Relaxed structures: Cu(001) on LiTaO3(10−10) (lithium niobate structure)

The metal film is strained to fit the substrate, and the learned potential PET-MAD placed it. DFT then relaxed the substrate's upper half and the film's two nearest planes, with the rest of the film rigid.

The substrate's slab alone (24 Li, 72 O and 24 Ta atoms), relaxed in r2SCAN+rVV10:
120
Lattice="-1.7823 4.7951 0 -25.8014 -9.5902 0 0 0 26.8587" pbc="T T F"
O -19.264 -6.69 5.5
O -27.188 -5.12 5.5
O -6.363 -1.895 5.5
O -14.288 -0.325 5.5
Li -17.438 -6.438 6.149
Li -25.642 -4.116 6.149
Li -4.537 -1.643 6.149
Li -12.741 0.679 6.149
O -23.817 -7.052 6.429
O -17.973 -3.023 6.429
O -10.917 -2.257 6.429
O -5.072 1.772 6.429
O -22.327 -4.629 6.499
O -15.262 -3.885 6.499
O -9.426 0.166 6.499
O -2.361 0.91 6.499
Ta -13.714 -4.887 6.781
Ta -21.809 -2.86 6.781
Ta -0.813 -0.091 6.781
Ta -8.908 1.935 6.781
Ta -23.27 -5.986 7.727
Ta -16.862 -3.474 7.727
Ta -10.369 -1.19 7.727
Ta -3.961 1.321 7.727
O -21.309 -6.739 7.792
O -8.408 -1.944 7.792
O -15.869 -1.622 7.793
O -2.968 3.173 7.793
O -25.638 -8.656 8.012
O -17.191 -5.362 7.999
O -24.752 -4.771 8
O -12.737 -3.861 8.012
O -20.4 -2.998 8.011
O -4.291 -0.567 7.999
O -11.852 0.025 8
O -7.499 1.798 8.011
Li -20.484 -4.957 8.21
Li -14.081 -2.434 8.211
Li -7.583 -0.162 8.21
Li -1.18 2.362 8.211
O -23.642 -7.16 9.244
O -17.911 -2.828 9.244
O -10.741 -2.365 9.244
O -5.011 1.967 9.244
O -22.039 -4.769 9.415
O -15.135 -3.591 9.415
O -9.138 0.026 9.415
O -2.234 1.204 9.415
Ta -24.331 -9.044 9.463
Li -21.536 -8.005 9.463
Ta -17.88 -6.646 9.463
Li -15.085 -5.607 9.463
Ta -11.43 -4.249 9.463
Li -8.635 -3.21 9.463
Ta -4.98 -1.851 9.463
Li -2.185 -0.812 9.463
O -26.43 -6.122 9.662
O -19.344 -5.434 9.662
O -13.529 -1.327 9.662
O -6.443 -0.639 9.662
O -25.609 -8.381 10.748
Li -24.523 -6.352 10.656
Li -18.05 -4.015 10.656
O -20.199 -3.187 10.748
Li -11.613 -1.553 10.658
Li -5.147 0.78 10.657
O -7.298 1.609 10.749
O -16.885 -5.579 10.821
O -24.663 -4.405 10.822
O -12.709 -3.589 10.75
O -3.983 -0.786 10.822
O -11.762 0.39 10.822
Ta -20.959 -5.06 10.881
Ta -14.508 -2.664 10.88
Ta -8.058 -0.265 10.88
Ta -1.607 2.13 10.881
O -21.354 -6.944 11.057
O -8.453 -2.149 11.055
O -16.037 -1.496 11.057
O -3.136 3.299 11.056
O -26.541 -6.151 12.329
O -19.449 -5.484 12.33
O -22.103 -4.427 12.345
O -14.959 -3.892 12.344
O -13.64 -1.357 12.329
O -6.544 -0.69 12.327
O -9.202 0.368 12.343
O -2.06 0.903 12.344
O -23.771 -7.163 12.43
O -18.015 -2.908 12.428
O -10.871 -2.371 12.431
O -5.11 1.885 12.429
Ta -22.027 -8.166 12.496
Ta -9.125 -3.369 12.498
Ta -17.346 -1.01 12.497
Ta -4.442 3.783 12.496
Li -13.084 -4.655 13.14
Li -21.189 -2.629 13.178
Li -0.191 0.141 13.181
Li -8.283 2.167 13.164
Ta -25.126 -6.438 13.456
Ta -18.563 -4.341 13.456
Ta -12.225 -1.641 13.457
Ta -5.661 0.45 13.455
O -21.277 -7.086 13.758
O -8.374 -2.286 13.755
O -16.075 -1.343 13.757
O -3.169 3.453 13.757
O -16.981 -5.299 13.857
O -24.556 -4.678 13.857
O -4.078 -0.508 13.859
O -11.648 0.118 13.86
Li -21.346 -5.228 14.066
Li -14.912 -2.79 14.067
Li -8.447 -0.426 14.067
Li -2.007 1.998 14.065
O -25.875 -7.726 14.5
O -19.968 -3.859 14.507
O -12.969 -2.92 14.51
O -7.067 0.935 14.503

The substrate's slab alone (24 Li, 72 O and 24 Ta atoms), relaxed in r2SCAN+rVV10:
120
Lattice="-1.7823 4.7951 0 -25.8014 -9.5902 0 0 0 26.8587" pbc="T T F"
O -19.264 -6.69 5.5
O -27.188 -5.12 5.5
O -6.363 -1.895 5.5
O -14.288 -0.325 5.5
Li -17.438 -6.438 6.149
Li -25.642 -4.116 6.149
Li -4.537 -1.643 6.149
Li -12.741 0.679 6.149
O -23.817 -7.052 6.429
O -17.973 -3.023 6.429
O -10.917 -2.257 6.429
O -5.072 1.772 6.429
O -22.327 -4.629 6.499
O -15.262 -3.885 6.499
O -9.426 0.166 6.499
O -2.361 0.91 6.499
Ta -13.714 -4.887 6.781
Ta -21.809 -2.86 6.781
Ta -0.813 -0.091 6.781
Ta -8.908 1.935 6.781
Ta -23.27 -5.986 7.727
Ta -16.862 -3.474 7.727
Ta -10.369 -1.19 7.727
Ta -3.961 1.321 7.727
O -21.309 -6.739 7.792
O -8.408 -1.944 7.792
O -15.869 -1.622 7.793
O -2.968 3.173 7.793
O -25.638 -8.656 8.012
O -17.191 -5.362 7.999
O -24.752 -4.771 8
O -12.737 -3.861 8.012
O -20.4 -2.998 8.011
O -4.291 -0.567 7.999
O -11.852 0.025 8
O -7.499 1.798 8.011
Li -20.484 -4.957 8.21
Li -14.081 -2.434 8.211
Li -7.583 -0.162 8.21
Li -1.18 2.362 8.211
O -23.642 -7.16 9.244
O -17.911 -2.828 9.244
O -10.741 -2.365 9.244
O -5.011 1.967 9.244
O -22.039 -4.769 9.415
O -15.135 -3.591 9.415
O -9.138 0.026 9.415
O -2.234 1.204 9.415
Ta -24.331 -9.044 9.463
Li -21.536 -8.005 9.463
Ta -17.88 -6.646 9.463
Li -15.085 -5.607 9.463
Ta -11.43 -4.249 9.463
Li -8.635 -3.21 9.463
Ta -4.98 -1.851 9.463
Li -2.185 -0.812 9.463
O -26.43 -6.122 9.662
O -19.344 -5.434 9.662
O -13.529 -1.327 9.662
O -6.443 -0.639 9.662
Li -24.575 -6.365 10.706
Li -18.093 -4.034 10.702
Li -11.674 -1.57 10.706
Li -5.192 0.761 10.702
O -25.627 -8.427 10.765
O -16.887 -5.601 10.825
O -24.678 -4.392 10.825
O -12.727 -3.632 10.765
O -20.241 -3.164 10.765
O -3.986 -0.805 10.825
O -11.777 0.403 10.825
O -7.34 1.631 10.765
Ta -20.981 -5.07 10.891
Ta -14.531 -2.672 10.891
Ta -8.08 -0.275 10.891
Ta -1.63 2.123 10.891
O -21.296 -6.96 11.079
O -8.395 -2.165 11.079
O -16.002 -1.445 11.079
O -3.101 3.35 11.079
O -26.469 -6.214 12.305
O -19.436 -5.394 12.304
Li -13.066 -4.824 12.294
O -22.108 -4.421 12.329
O -14.964 -3.897 12.33
Li -21.279 -2.485 12.291
O -13.569 -1.419 12.306
O -6.535 -0.599 12.304
Li -0.165 -0.029 12.294
O -9.207 0.374 12.329
O -2.063 0.898 12.33
Li -8.379 2.31 12.291
O -18.118 -2.87 12.55
O -5.217 1.925 12.55
Ta -22.059 -8.165 12.56
O -23.834 -7.282 12.559
Ta -9.159 -3.37 12.56
O -10.934 -2.487 12.559
Ta -17.367 -1.033 12.56
Ta -4.467 3.762 12.56
Ta -25.139 -6.403 13.565
Ta -18.549 -4.382 13.561
Ta -12.238 -1.608 13.565
Ta -5.648 0.413 13.561
O -21.304 -7.028 13.729
O -8.403 -2.233 13.729
O -16.051 -1.393 13.729
O -3.15 3.403 13.729
O -16.917 -5.258 13.916
O -24.463 -4.68 13.915
O -4.016 -0.463 13.916
O -11.562 0.115 13.915
Li -21.325 -5.191 14.187
Li -14.871 -2.797 14.19
Li -8.424 -0.396 14.187
Li -1.97 1.998 14.19
O -25.938 -7.402 14.806
O -19.808 -4.133 14.797
O -13.037 -2.606 14.806
O -6.907 0.662 14.797

The strained film alone (88 Cu atoms), relaxed in r2SCAN+rVV10:
88
Lattice="-1.7823 4.7951 0 -25.8014 -9.5902 0 0 0 26.8587" pbc="T T F"
Cu -24.837 -8.887 17.261
Cu -22.491 -8.015 17.261
Cu -20.146 -7.143 17.261
Cu -25.728 -6.489 17.261
Cu -17.8 -6.271 17.261
Cu -23.382 -5.617 17.261
Cu -15.455 -5.399 17.261
Cu -21.037 -4.746 17.261
Cu -13.109 -4.528 17.261
Cu -18.691 -3.874 17.261
Cu -10.763 -3.656 17.261
Cu -16.346 -3.002 17.261
Cu -8.418 -2.784 17.261
Cu -14 -2.13 17.261
Cu -6.072 -1.912 17.261
Cu -11.655 -1.258 17.261
Cu -3.727 -1.04 17.261
Cu -9.309 -0.386 17.261
Cu -1.381 -0.168 17.261
Cu -6.963 0.486 17.261
Cu -4.618 1.357 17.261
Cu -2.272 2.229 17.261
Cu -24.11 -7.252 18.981
Cu -21.764 -6.38 18.981
Cu -19.418 -5.508 18.981
Cu -25.001 -4.854 18.981
Cu -17.073 -4.636 18.981
Cu -22.655 -3.983 18.981
Cu -14.727 -3.765 18.981
Cu -20.31 -3.111 18.981
Cu -12.382 -2.893 18.981
Cu -17.964 -2.239 18.981
Cu -10.036 -2.021 18.981
Cu -15.618 -1.367 18.981
Cu -7.691 -1.149 18.981
Cu -13.273 -0.495 18.981
Cu -5.345 -0.277 18.981
Cu -10.927 0.377 18.981
Cu -2.999 0.595 18.981
Cu -8.582 1.248 18.981
Cu -0.654 1.466 18.981
Cu -6.236 2.12 18.981
Cu -3.891 2.992 18.981
Cu -1.545 3.864 18.981
Cu -24.836 -8.886 20.758
Cu -22.49 -8.014 20.758
Cu -20.145 -7.142 20.758
Cu -25.727 -6.489 20.758
Cu -17.799 -6.271 20.758
Cu -23.381 -5.617 20.758
Cu -15.454 -5.399 20.758
Cu -21.036 -4.745 20.758
Cu -13.108 -4.527 20.758
Cu -18.69 -3.873 20.758
Cu -10.762 -3.655 20.758
Cu -16.345 -3.001 20.758
Cu -8.417 -2.783 20.758
Cu -13.999 -2.129 20.758
Cu -6.071 -1.911 20.758
Cu -11.654 -1.257 20.758
Cu -3.726 -1.04 20.758
Cu -9.308 -0.386 20.758
Cu -1.38 -0.168 20.758
Cu -6.962 0.486 20.758
Cu -4.617 1.358 20.758
Cu -2.271 2.23 20.758
Cu -24.109 -7.251 22.538
Cu -21.763 -6.38 22.538
Cu -19.418 -5.508 22.538
Cu -25 -4.854 22.538
Cu -17.072 -4.636 22.538
Cu -22.654 -3.982 22.538
Cu -14.726 -3.764 22.538
Cu -20.309 -3.11 22.538
Cu -12.381 -2.892 22.538
Cu -17.963 -2.238 22.538
Cu -10.035 -2.02 22.538
Cu -15.618 -1.366 22.538
Cu -7.69 -1.148 22.538
Cu -13.272 -0.495 22.538
Cu -5.344 -0.277 22.538
Cu -10.926 0.377 22.538
Cu -2.998 0.595 22.538
Cu -8.581 1.249 22.538
Cu -0.653 1.467 22.538
Cu -6.235 2.121 22.538
Cu -3.89 2.993 22.538
Cu -1.544 3.865 22.538
